Relaxed point defects in Fe3AlSi2 (P4/mmm)

Each is one defect in a periodic cell, named by the atoms that it adds and removes. Nearby atoms may have rearranged, and its site needn't be the most stable one. Unless it was free, the lattice is the bulk crystal's, which may come from another functional.

One Fe vacancy (Al12Fe35Si24), relaxed in r2SCAN:
71
Lattice="-8.2745 5.5163 0 -16.5489 0 0 -5.5163 0 8.3114" pbc="T T T"
Fe -16.547 0 0.029
Fe -13.811 0 0.012
Fe -11.037 0 0.013
Fe -8.273 0 0.002
Fe -5.514 0 0.001
Fe -2.739 0 0.011
Fe -16.549 2.741 0.013
Fe -13.79 2.76 0.002
Fe -8.274 2.775 0.013
Fe -5.516 2.757 0.002
Si -17.928 1.382 1.383
Si -15.169 1.384 1.384
Si -12.406 1.389 1.39
Si -9.66 1.377 1.387
Si -6.888 1.377 1.386
Si -4.144 1.388 1.388
Si -23.444 4.133 1.384
Si -20.68 4.127 1.39
Si -17.934 4.14 1.387
Si -15.163 4.139 1.386
Si -12.419 4.129 1.388
Si -9.654 4.134 1.383
Fe -13.789 0 2.656
Fe -11.031 0 2.664
Fe -8.273 0 2.659
Fe -5.518 0 2.663
Fe -2.762 0 2.657
Fe -19.294 2.743 2.665
Fe -13.804 2.745 2.668
Fe -22.078 2.772 2.668
Fe -16.549 2.756 2.658
Fe -11.02 2.773 2.665
Fe -8.275 2.76 2.658
Al -20.69 1.384 4.162
Al -17.923 1.373 4.154
Al -15.176 1.374 4.155
Al -12.408 1.384 4.161
Al -9.656 1.378 4.161
Al -6.892 1.378 4.163
Al -23.45 4.142 4.155
Al -20.682 4.132 4.161
Al -17.931 4.139 4.161
Al -15.166 4.139 4.163
Al -12.415 4.132 4.162
Al -9.648 4.143 4.154
Fe -19.294 0 5.639
Fe -13.808 0 5.639
Fe -8.273 0 5.65
Fe -16.55 2.741 5.637
Fe -8.276 2.776 5.637
Fe -16.55 0 5.695
Fe -11.033 0 5.653
Fe -5.514 0 5.662
Fe -22.066 2.758 5.655
Fe -19.305 2.759 5.651
Fe -13.791 2.758 5.655
Fe -11.031 2.758 5.651
Si -20.677 1.384 6.916
Si -17.939 1.385 6.93
Si -15.161 1.389 6.932
Si -12.415 1.378 6.919
Si -9.65 1.38 6.918
Si -6.903 1.388 6.914
Si -26.214 4.131 6.93
Si -23.435 4.128 6.932
Si -20.69 4.139 6.919
Si -17.924 4.137 6.918
Si -15.178 4.128 6.914
Si -12.402 4.133 6.916
Fe -24.825 2.757 8.31
Fe -16.55 2.76 8.31

One Al vacancy (Al11Fe36Si24, net moment 8.4 μB), relaxed in r2SCAN:
71
Lattice="-8.2745 5.5163 0 -16.5489 0 0 -5.5163 0 8.3114" pbc="T T T"
Fe -5.52 0.001 0.007
Fe -16.55 2.766 0.021
Fe -13.778 2.765 0.028
Fe -5.52 2.757 0.007
Fe -22.052 5.51 0.028
Fe -8.276 5.509 0.021
Si -15.167 1.379 1.304
Si -17.95 1.379 1.368
Si -12.395 1.379 1.372
Si -9.66 1.379 1.388
Si -6.892 1.379 1.396
Si -4.133 1.379 1.392
Si -23.441 4.117 1.375
Si -20.676 4.117 1.381
Si -17.941 4.142 1.377
Si -9.666 4.132 1.377
Si -15.166 4.157 1.375
Si -12.402 4.158 1.381
Fe -11.049 2.763 2.647
Fe -8.283 2.77 2.649
Fe -19.323 5.512 2.647
Fe -16.557 5.504 2.649
Fe -16.47 0.078 2.719
Fe -13.869 0.076 2.723
Fe -16.47 2.681 2.719
Fe -13.869 2.682 2.723
Fe -22.059 2.77 2.666
Fe -19.291 2.762 2.661
Fe -13.785 5.505 2.666
Fe -11.017 5.512 2.661
Al -20.684 1.379 4.16
Al -17.971 1.379 4.156
Al -12.369 1.379 4.155
Al -9.656 1.379 4.151
Al -6.895 1.379 4.156
Al -23.444 4.092 4.156
Al -20.683 4.135 4.158
Al -17.931 4.139 4.154
Al -12.409 4.139 4.158
Al -9.657 4.135 4.154
Al -15.17 4.183 4.156
Fe -16.471 0.076 5.588
Fe -13.869 0.078 5.593
Fe -16.471 2.682 5.588
Fe -13.869 2.681 5.593
Fe -8.281 2.77 5.645
Fe -16.555 5.505 5.645
Fe -22.057 2.77 5.663
Fe -19.291 2.763 5.664
Fe -11.048 2.762 5.65
Fe -27.565 5.512 5.664
Fe -19.323 5.512 5.65
Fe -13.782 5.504 5.663
Si -20.68 1.379 6.924
Si -17.945 1.379 6.939
Si -12.39 1.379 6.944
Si -9.658 1.379 6.919
Si -6.899 1.379 6.915
Si -26.212 4.117 6.93
Si -23.448 4.117 6.936
Si -20.673 4.132 6.935
Si -12.399 4.142 6.935
Si -17.938 4.158 6.93
Si -15.173 4.157 6.936
Si -15.172 1.379 7.007
Fe -8.271 0.001 8.305
Fe -24.82 2.757 8.305
Fe -16.562 2.765 8.283
Fe -13.79 2.766 8.29
Fe -24.836 5.51 8.283
Fe -22.064 5.509 8.29

One Si vacancy (Al12Fe36Si23, net moment 7.2 μB), relaxed in r2SCAN:
71
Lattice="-8.2745 5.5163 0 -16.5489 0 0 -5.5163 0 8.3114" pbc="T T T"
Fe -8.28 0.017 0.002
Fe -5.509 0.019 0.001
Fe -8.28 2.741 0.002
Fe -5.509 2.739 0.001
Fe -16.574 2.782 0.019
Fe -13.763 2.785 0.023
Fe -22.038 5.49 0.023
Fe -8.3 5.492 0.019
Si -17.972 1.379 1.288
Si -12.366 1.379 1.292
Si -23.444 4.09 1.293
Si -15.169 4.184 1.293
Si -9.655 1.379 1.395
Si -6.896 1.379 1.394
Si -4.134 1.379 1.393
Si -20.658 4.105 1.359
Si -9.68 4.109 1.358
Si -17.955 4.165 1.358
Si -12.383 4.17 1.359
Fe -16.422 0.129 2.619
Fe -13.918 0.127 2.619
Fe -16.422 2.629 2.619
Fe -13.918 2.631 2.619
Fe -11.067 0 2.659
Fe -2.722 0.003 2.66
Fe -22.063 2.788 2.662
Fe -19.271 2.755 2.66
Fe -11.067 2.758 2.659
Fe -8.275 2.79 2.661
Fe -16.549 5.485 2.661
Fe -13.788 5.487 2.662
Al -20.684 1.379 4.163
Al -17.951 1.379 4.209
Al -12.389 1.379 4.204
Al -9.654 1.379 4.155
Al -6.894 1.379 4.159
Al -23.442 4.111 4.206
Al -20.681 4.13 4.165
Al -17.933 4.14 4.166
Al -12.406 4.144 4.165
Al -9.659 4.135 4.166
Al -15.167 4.164 4.206
Al -15.17 1.379 4.343
Fe -11.038 2.763 5.65
Fe -8.281 2.76 5.645
Fe -19.312 5.511 5.65
Fe -16.555 5.514 5.645
Fe -19.308 0.001 5.661
Fe -5.503 0.005 5.655
Fe -22.052 2.753 5.655
Fe -19.308 2.757 5.661
Fe -16.555 2.769 5.667
Fe -13.783 2.768 5.666
Fe -24.83 5.505 5.667
Fe -22.057 5.506 5.666
Si -17.941 1.379 6.927
Si -15.172 1.379 6.938
Si -12.403 1.379 6.926
Si -9.654 1.379 6.902
Si -6.891 1.379 6.906
Si -26.22 4.138 6.928
Si -23.432 4.115 6.929
Si -20.68 4.129 6.93
Si -17.945 4.137 6.928
Si -12.405 4.145 6.93
Si -15.158 4.159 6.929
Si -20.683 1.379 6.983
Fe -8.286 0.001 8.298
Fe -24.835 2.757 8.298
Fe -16.538 2.761 8.303
Fe -24.813 5.513 8.303
